Relaxed structures from a DFT study of Ni on Si's site at the Lomer edge dislocation in Si (Fd-3m)

They can include metastable forms and reference structures, such as a clean host or a free molecule. Learned potentials proposed many of the starting structures, and made any amorphous part.

The defect in the dipole's cell (NiSi559), relaxed in r2SCAN:
560
Lattice="19.118 -19.3038 -1.9265 19.1181 19.3038 1.9234 0 0 15.3992" pbc="T T T"
Si 19.195 -17.25 -0.001
Si 21.212 -15.867 -0.002
Si 17.386 -15.843 -0.001
Si 15.89 -11.678 0.001
Si 19.622 -11.741 -0.003
Si 23.466 -11.732 -0.003
Si 12.106 -11.577 -0.016
Si 25.447 -10.367 -0.003
Si 10.193 -10.292 0.001
Si 14.034 -10.31 -0.01
Si 17.779 -10.317 -0.001
Si 21.547 -10.346 -0.004
Si 8.274 -6.475 -0.004
Si 12.113 -6.475 -0.004
Si 15.821 -6.315 -0.007
Si 19.53 -6.193 -0.003
Si 23.398 -6.161 -0.004
Si 27.351 -6.028 -0.003
Si 31.273 -6.029 -0.003
Si 10.193 -5.24 -0.003
Si 6.492 -5.024 -0.003
Si 13.896 -5.025 -0.003
Si 17.574 -4.819 -0.005
Si 21.394 -4.804 -0.003
Si 25.29 -4.731 -0.005
Si 33.334 -4.732 -0.005
Si 29.312 -4.562 -0.004
Si 9.002 -1.243 -0.002
Si 11.385 -1.244 -0.001
Si 5.407 -0.764 -0.001
Si 14.98 -0.764 -0.003
Si 1.533 -0.707 -0.002
Si 18.855 -0.707 -0.004
Si 22.732 -0.658 -0.006
Si 35.892 -0.657 -0.007
Si 26.679 -0.505 -0.013
Si 31.946 -0.505 -0.013
Si 18.849 -18.594 1.924
Si 17.578 -14.486 1.923
Si 21.393 -14.495 1.922
Si 19.53 -13.106 1.923
Si 23.395 -13.134 1.922
Si 15.826 -12.992 1.925
Si 10.193 -9.011 1.924
Si 14.043 -9.016 1.914
Si 17.781 -8.982 1.923
Si 21.55 -8.954 1.921
Si 25.448 -8.931 1.921
Si 29.312 -8.924 1.921
Si 8.262 -7.746 1.923
Si 12.124 -7.746 1.923
Si 15.887 -7.627 1.918
Si 19.626 -7.56 1.922
Si 23.468 -7.566 1.92
Si 27.375 -7.479 1.921
Si 10.193 -3.994 1.923
Si 6.583 -3.722 1.922
Si 13.805 -3.722 1.922
Si 17.388 -3.462 1.921
Si 21.219 -3.431 1.92
Si 25.17 -3.327 1.915
Si 33.455 -3.328 1.915
Si 29.313 -3.098 1.921
Si 8.505 -2.478 1.923
Si 11.882 -2.479 1.923
Si 4.985 -2.099 1.923
Si 15.402 -2.098 1.922
Si 19.198 -2.053 1.922
Si 23.06 -2.013 1.919
Si 35.564 -2.013 1.918
Si 27.066 -1.873 1.913
Si 31.559 -1.874 1.913
Si 7.937 1.896 1.924
Si 12.45 1.895 1.924
Si 3.935 2.022 1.924
Si 16.453 2.021 1.923
Si 20.311 2.054 1.924
Si 24.108 2.1 1.926
Si 34.517 2.1 1.925
Si 27.617 2.468 1.941
Si 31.007 2.467 1.943
Si 10.193 3.111 1.924
Si 6.042 3.343 1.924
Si 14.345 3.342 1.924
Si 18.294 3.437 1.923
Si 22.121 3.46 1.924
Si 25.703 3.723 1.927
Si 32.921 3.723 1.927
Si 8.256 7.485 1.923
Si 12.132 7.485 1.923
Si 16.04 7.57 1.923
Si 19.884 7.562 1.922
Si 23.615 7.626 1.925
Si 27.4 7.725 1.906
Si 10.194 8.929 1.923
Si 14.059 8.936 1.923
Si 17.958 8.956 1.923
Si 21.726 8.987 1.924
Si 25.472 8.993 1.914
Si 23.684 12.99 1.917
Si 16.109 13.142 1.923
Si 19.975 13.111 1.923
Si 18.111 14.5 1.923
Si 21.93 14.485 1.921
Si 29.312 3.968 2.066
Si 19.199 -17.249 3.848
Si 21.215 -15.866 3.848
Si 17.39 -15.842 3.848
Si 15.894 -11.678 3.849
Si 19.628 -11.738 3.848
Si 23.468 -11.731 3.847
Si 12.134 -11.543 3.849
Si 25.448 -10.366 3.847
Si 10.193 -10.29 3.849
Si 14.055 -10.284 3.849
Si 17.783 -10.317 3.849
Si 21.551 -10.343 3.848
Si 8.272 -6.472 3.849
Si 12.115 -6.472 3.848
Si 15.82 -6.317 3.848
Si 19.53 -6.192 3.846
Si 23.397 -6.162 3.843
Si 27.351 -6.031 3.845
Si 31.274 -6.031 3.845
Si 10.193 -5.239 3.849
Si 6.49 -5.022 3.848
Si 13.897 -5.023 3.848
Si 17.573 -4.82 3.847
Si 21.395 -4.803 3.845
Si 25.29 -4.733 3.841
Si 33.334 -4.734 3.841
Si 29.312 -4.567 3.843
Si 9.003 -1.245 3.849
Si 11.385 -1.246 3.849
Si 5.41 -0.766 3.849
Si 14.976 -0.766 3.848
Si 1.54 -0.711 3.849
Si 18.847 -0.711 3.848
Si 22.721 -0.667 3.848
Si 35.903 -0.666 3.847
Si 7.545 0.544 3.849
Si 12.841 0.544 3.849
Si 3.603 0.668 3.849
Si 16.784 0.668 3.848
Si 20.656 0.71 3.848
Si 24.529 0.765 3.85
Si 34.096 0.765 3.849
Si 10.194 4.573 3.849
Si 6.169 4.742 3.849
Si 14.219 4.741 3.849
Si 18.113 4.808 3.848
Si 21.928 4.818 3.849
Si 25.606 5.025 3.85
Si 33.017 5.025 3.85
Si 8.231 6.037 3.849
Si 12.156 6.037 3.849
Si 16.11 6.169 3.849
Si 19.976 6.197 3.849
Si 23.679 6.313 3.849
Si 17.956 10.349 3.847
Si 21.724 10.323 3.848
Si 25.463 10.288 3.838
Si 14.058 10.372 3.848
Si 16.037 11.737 3.847
Si 19.879 11.744 3.848
Si 23.618 11.677 3.842
Si 12.131 11.824 3.847
Si 22.117 15.842 3.846
Si 18.287 15.873 3.846
Si 20.307 17.251 3.846
Si 26.659 -0.554 3.853
Si 31.966 -0.554 3.853
Si 28.118 1.226 3.856
Si 30.505 1.226 3.857
Si 29.312 5.268 3.914
Si 27.384 6.481 3.851
Si 31.24 6.481 3.851
Si 18.849 -18.593 5.773
Si 17.578 -14.485 5.773
Si 21.393 -14.495 5.773
Si 19.53 -13.106 5.773
Si 23.395 -13.134 5.772
Si 15.826 -12.992 5.772
Si 10.193 -9.01 5.773
Si 14.043 -9.015 5.783
Si 17.782 -8.98 5.773
Si 21.551 -8.951 5.773
Si 25.449 -8.93 5.773
Si 29.312 -8.923 5.773
Si 8.262 -7.746 5.774
Si 12.125 -7.746 5.774
Si 15.888 -7.626 5.779
Si 19.627 -7.558 5.773
Si 23.471 -7.562 5.773
Si 27.375 -7.478 5.773
Si 10.193 -3.994 5.775
Si 6.583 -3.723 5.775
Si 13.804 -3.723 5.775
Si 17.385 -3.464 5.774
Si 21.214 -3.436 5.773
Si 25.159 -3.346 5.772
Si 33.466 -3.347 5.773
Si 29.313 -3.114 5.772
Si 8.505 -2.478 5.774
Si 11.882 -2.479 5.774
Si 4.987 -2.099 5.775
Si 15.4 -2.099 5.774
Si 19.195 -2.056 5.773
Si 23.055 -2.021 5.773
Si 35.569 -2.02 5.772
Si 27.055 -1.907 5.773
Si 31.57 -1.907 5.773
Si 7.938 1.895 5.774
Si 12.449 1.895 5.774
Si 3.937 2.022 5.774
Si 16.451 2.021 5.773
Si 20.308 2.054 5.773
Si 24.104 2.099 5.773
Si 34.521 2.1 5.772
Si 27.618 2.471 5.772
Si 31.006 2.47 5.773
Si 10.193 3.112 5.774
Si 6.043 3.344 5.774
Si 14.343 3.343 5.774
Si 18.291 3.438 5.773
Si 22.117 3.461 5.773
Si 25.7 3.722 5.772
Si 32.923 3.722 5.772
Si 29.312 3.976 5.774
Si 8.257 7.486 5.774
Si 12.131 7.486 5.774
Si 16.037 7.572 5.774
Si 19.878 7.566 5.774
Si 23.611 7.627 5.773
Si 27.371 7.761 5.772
Si 10.194 8.93 5.774
Si 14.057 8.938 5.774
Si 17.954 8.96 5.774
Si 21.722 8.988 5.773
Si 25.45 9.02 5.773
Si 23.686 12.988 5.771
Si 16.109 13.141 5.77
Si 19.974 13.112 5.772
Si 18.11 14.502 5.771
Si 21.931 14.484 5.772
Si 29.312 5.267 7.634
Si 19.195 -17.249 7.698
Si 21.212 -15.866 7.698
Si 17.386 -15.843 7.697
Si 15.89 -11.677 7.696
Si 19.623 -11.74 7.699
Si 23.466 -11.732 7.698
Si 12.106 -11.577 7.712
Si 25.447 -10.366 7.698
Si 10.193 -10.292 7.696
Si 14.034 -10.309 7.707
Si 17.78 -10.317 7.697
Si 21.548 -10.344 7.698
Si 8.273 -6.475 7.702
Si 12.113 -6.475 7.701
Si 15.822 -6.314 7.704
Si 19.53 -6.192 7.7
Si 23.398 -6.161 7.701
Si 27.351 -6.031 7.7
Si 31.274 -6.031 7.7
Si 10.193 -5.239 7.7
Si 6.491 -5.024 7.701
Si 13.896 -5.024 7.7
Si 17.575 -4.818 7.701
Si 21.395 -4.803 7.7
Si 25.29 -4.732 7.704
Si 33.334 -4.733 7.704
Si 29.312 -4.567 7.702
Si 9.003 -1.244 7.699
Si 11.385 -1.245 7.699
Si 5.41 -0.765 7.7
Si 14.976 -0.765 7.698
Si 1.54 -0.71 7.699
Si 18.848 -0.711 7.698
Si 22.721 -0.667 7.697
Si 35.903 -0.666 7.696
Si 26.659 -0.554 7.692
Si 31.966 -0.554 7.692
Si 7.545 0.545 7.699
Si 12.841 0.545 7.699
Si 3.603 0.668 7.699
Si 16.784 0.668 7.698
Si 20.657 0.71 7.697
Si 24.529 0.765 7.696
Si 34.095 0.766 7.695
Si 28.118 1.227 7.688
Si 30.505 1.226 7.69
Si 10.194 4.574 7.699
Si 6.169 4.742 7.699
Si 14.219 4.741 7.699
Si 18.112 4.809 7.699
Si 21.928 4.818 7.698
Si 25.606 5.025 7.695
Si 33.017 5.025 7.695
Si 8.231 6.037 7.699
Si 12.156 6.037 7.699
Si 16.11 6.169 7.699
Si 19.976 6.197 7.698
Si 23.679 6.313 7.696
Si 27.384 6.481 7.693
Si 31.24 6.481 7.692
Si 21.723 10.324 7.698
Si 25.461 10.29 7.707
Si 14.057 10.374 7.699
Si 17.954 10.352 7.7
Si 16.035 11.741 7.7
Si 19.877 11.746 7.698
Si 23.617 11.679 7.702
Si 12.13 11.826 7.699
Si 22.12 15.84 7.699
Si 18.292 15.869 7.699
Si 20.31 17.248 7.698
Si 29.312 3.969 9.484
Si 18.837 -18.591 9.623
Si 17.566 -14.487 9.623
Si 21.387 -14.496 9.623
Si 19.522 -13.109 9.624
Si 23.39 -13.135 9.623
Si 15.822 -12.988 9.619
Si 10.193 -9.021 9.627
Si 14.038 -9.027 9.632
Si 17.78 -8.984 9.624
Si 21.549 -8.954 9.623
Si 25.448 -8.931 9.623
Si 29.312 -8.923 9.623
Si 8.264 -7.752 9.626
Si 12.122 -7.752 9.625
Si 15.883 -7.634 9.627
Si 19.624 -7.561 9.623
Si 23.468 -7.566 9.624
Si 27.375 -7.479 9.624
Si 10.193 -3.992 9.624
Si 6.583 -3.721 9.625
Si 13.805 -3.722 9.625
Si 17.389 -3.459 9.625
Si 21.219 -3.43 9.625
Si 25.17 -3.327 9.63
Si 33.455 -3.328 9.63
Si 29.313 -3.098 9.624
Si 8.505 -2.477 9.624
Si 11.882 -2.478 9.625
Si 4.985 -2.098 9.625
Si 15.402 -2.098 9.624
Si 19.199 -2.051 9.625
Si 23.06 -2.013 9.626
Si 35.563 -2.013 9.625
Si 27.066 -1.873 9.632
Si 31.559 -1.873 9.633
Si 7.937 1.896 9.624
Si 12.45 1.896 9.624
Si 3.935 2.022 9.624
Si 16.453 2.022 9.623
Si 20.312 2.055 9.623
Si 24.108 2.1 9.62
Si 34.517 2.101 9.618
Si 27.617 2.468 9.602
Si 31.006 2.468 9.604
Si 10.193 3.112 9.624
Si 6.042 3.344 9.624
Si 14.345 3.343 9.624
Si 18.294 3.437 9.624
Si 22.121 3.461 9.622
Si 25.702 3.724 9.618
Si 32.921 3.723 9.618
Si 8.256 7.486 9.624
Si 12.131 7.485 9.624
Si 16.039 7.571 9.624
Si 19.883 7.564 9.624
Si 23.615 7.627 9.62
Si 27.398 7.728 9.635
Si 10.194 8.93 9.624
Si 14.058 8.937 9.624
Si 17.957 8.958 9.624
Si 21.725 8.988 9.622
Si 25.471 8.995 9.63
Si 23.684 12.99 9.628
Si 16.109 13.142 9.628
Si 19.975 13.112 9.625
Si 18.11 14.502 9.626
Si 21.93 14.485 9.626
Si 29.311 5.055 11.444
Si 19.144 -17.241 11.548
Si 21.183 -15.866 11.547
Si 17.317 -15.836 11.547
Si 15.887 -11.682 11.548
Si 19.622 -11.741 11.548
Si 23.466 -11.732 11.547
Si 12.096 -11.612 11.548
Si 25.447 -10.367 11.547
Si 14.019 -10.329 11.548
Si 17.776 -10.32 11.548
Si 21.547 -10.346 11.547
Si 8.273 -6.475 11.549
Si 12.113 -6.474 11.548
Si 15.822 -6.315 11.548
Si 19.53 -6.193 11.548
Si 23.398 -6.161 11.548
Si 27.351 -6.028 11.548
Si 31.273 -6.029 11.548
Si 10.193 -5.239 11.549
Si 6.491 -5.024 11.549
Si 13.896 -5.025 11.548
Si 17.575 -4.819 11.548
Si 21.394 -4.804 11.548
Si 25.29 -4.731 11.549
Si 33.334 -4.732 11.55
Si 29.312 -4.562 11.549
Si 9.002 -1.242 11.549
Si 11.385 -1.243 11.549
Si 14.98 -0.763 11.549
Si 18.855 -0.706 11.55
Si 7.543 0.546 11.549
Si 12.844 0.545 11.548
Si 3.597 0.669 11.549
Si 16.79 0.669 11.548
Si 20.668 0.713 11.548
Si 24.546 0.772 11.546
Si 34.079 0.773 11.545
Si 10.194 4.574 11.549
Si 6.165 4.742 11.549
Si 14.222 4.741 11.549
Si 18.119 4.808 11.549
Si 21.94 4.816 11.549
Si 25.612 5.037 11.536
Si 33.011 5.036 11.536
Si 8.23 6.037 11.549
Si 12.157 6.037 11.549
Si 16.114 6.168 11.549
Si 19.984 6.194 11.549
Si 23.683 6.316 11.543
Si 27.445 6.411 11.547
Si 31.178 6.411 11.548
Si 17.957 10.349 11.55
Si 21.726 10.321 11.548
Si 14.058 10.373 11.55
Si 19.88 11.743 11.549
Si 20.306 17.253 11.55
Si 5.407 -0.764 11.55
Si 1.532 -0.705 11.551
Si 22.733 -0.658 11.552
Si 35.892 -0.657 11.551
Si 26.679 -0.505 11.559
Si 31.946 -0.504 11.559
Si 28.132 1.301 11.562
Si 30.492 1.302 11.565
Si 25.467 10.277 11.556
Si 16.038 11.737 11.551
Si 23.623 11.671 11.551
Si 12.131 11.825 11.55
Si 22.116 15.845 11.55
Si 18.287 15.874 11.551
Si 18.838 -18.592 13.473
Si 17.566 -14.487 13.472
Si 21.387 -14.496 13.471
Si 19.522 -13.11 13.471
Si 23.391 -13.136 13.471
Si 15.822 -12.988 13.477
Si 10.194 -9.021 13.469
Si 14.038 -9.027 13.465
Si 17.78 -8.984 13.472
Si 21.549 -8.953 13.472
Si 25.448 -8.93 13.472
Si 29.312 -8.923 13.472
Si 8.264 -7.753 13.471
Si 12.123 -7.752 13.471
Si 15.883 -7.634 13.469
Si 19.624 -7.561 13.472
Si 23.468 -7.566 13.472
Si 27.376 -7.478 13.472
Si 10.193 -3.993 13.473
Si 6.583 -3.721 13.473
Si 13.804 -3.722 13.472
Si 17.389 -3.46 13.471
Si 21.218 -3.433 13.472
Si 25.169 -3.328 13.472
Si 33.456 -3.329 13.472
Si 29.313 -3.096 13.472
Si 8.505 -2.477 13.473
Si 11.882 -2.478 13.473
Si 4.985 -2.099 13.474
Si 15.402 -2.099 13.472
Si 19.199 -2.053 13.472
Si 23.059 -2.016 13.472
Si 35.565 -2.016 13.471
Si 27.063 -1.874 13.472
Si 31.563 -1.874 13.472
Si 7.931 1.897 13.473
Si 12.456 1.896 13.473
Si 3.915 2.025 13.474
Si 16.473 2.024 13.473
Si 20.363 2.062 13.473
Si 24.221 2.119 13.472
Si 34.404 2.12 13.471
Si 27.866 2.668 13.471
Si 30.758 2.669 13.475
Si 10.193 3.113 13.473
Si 6.031 3.344 13.473
Si 14.356 3.343 13.473
Si 18.323 3.438 13.473
Si 22.191 3.467 13.473
Si 25.824 3.774 13.472
Si 32.801 3.774 13.472
Ni 29.312 4.314 13.475
Si 8.256 7.486 13.474
Si 12.132 7.485 13.474
Si 16.04 7.571 13.474
Si 19.885 7.563 13.473
Si 23.618 7.622 13.472
Si 27.41 7.692 13.471
Si 10.194 8.929 13.474
Si 14.059 8.936 13.474
Si 17.959 8.957 13.474
Si 21.729 8.985 13.473
Si 25.486 8.975 13.472
Si 29.312 8.995 13.472
Si 23.684 12.989 13.472
Si 16.109 13.142 13.475
Si 19.975 13.111 13.473
Si 18.111 14.5 13.474
Si 21.93 14.485 13.473
Si 7.543 0.545 15.398
Si 12.844 0.545 15.398
Si 3.597 0.669 15.399
Si 16.79 0.669 15.397
Si 20.668 0.712 15.398
Si 24.546 0.772 15.399
Si 34.079 0.773 15.398
Si 28.132 1.301 15.38
Si 30.492 1.3 15.382
Si 10.194 4.574 15.398
Si 6.166 4.742 15.398
Si 14.222 4.741 15.398
Si 18.12 4.807 15.397
Si 21.941 4.815 15.397
Si 25.612 5.035 15.407
Si 33.012 5.036 15.407
Si 8.23 6.037 15.398
Si 12.158 6.036 15.398
Si 16.115 6.167 15.398
Si 19.985 6.193 15.396
Si 23.684 6.316 15.401
Si 27.447 6.408 15.393
Si 31.179 6.41 15.394
Si 17.957 10.349 15.398
Si 21.726 10.321 15.397
Si 25.467 10.277 15.389
Si 14.058 10.373 15.398
Si 16.038 11.737 15.398
Si 19.88 11.742 15.398
Si 23.623 11.67 15.393
Si 12.13 11.825 15.398
Si 22.116 15.843 15.397
Si 18.288 15.872 15.398
Si 20.307 17.251 15.397
Si 29.314 5.052 15.506
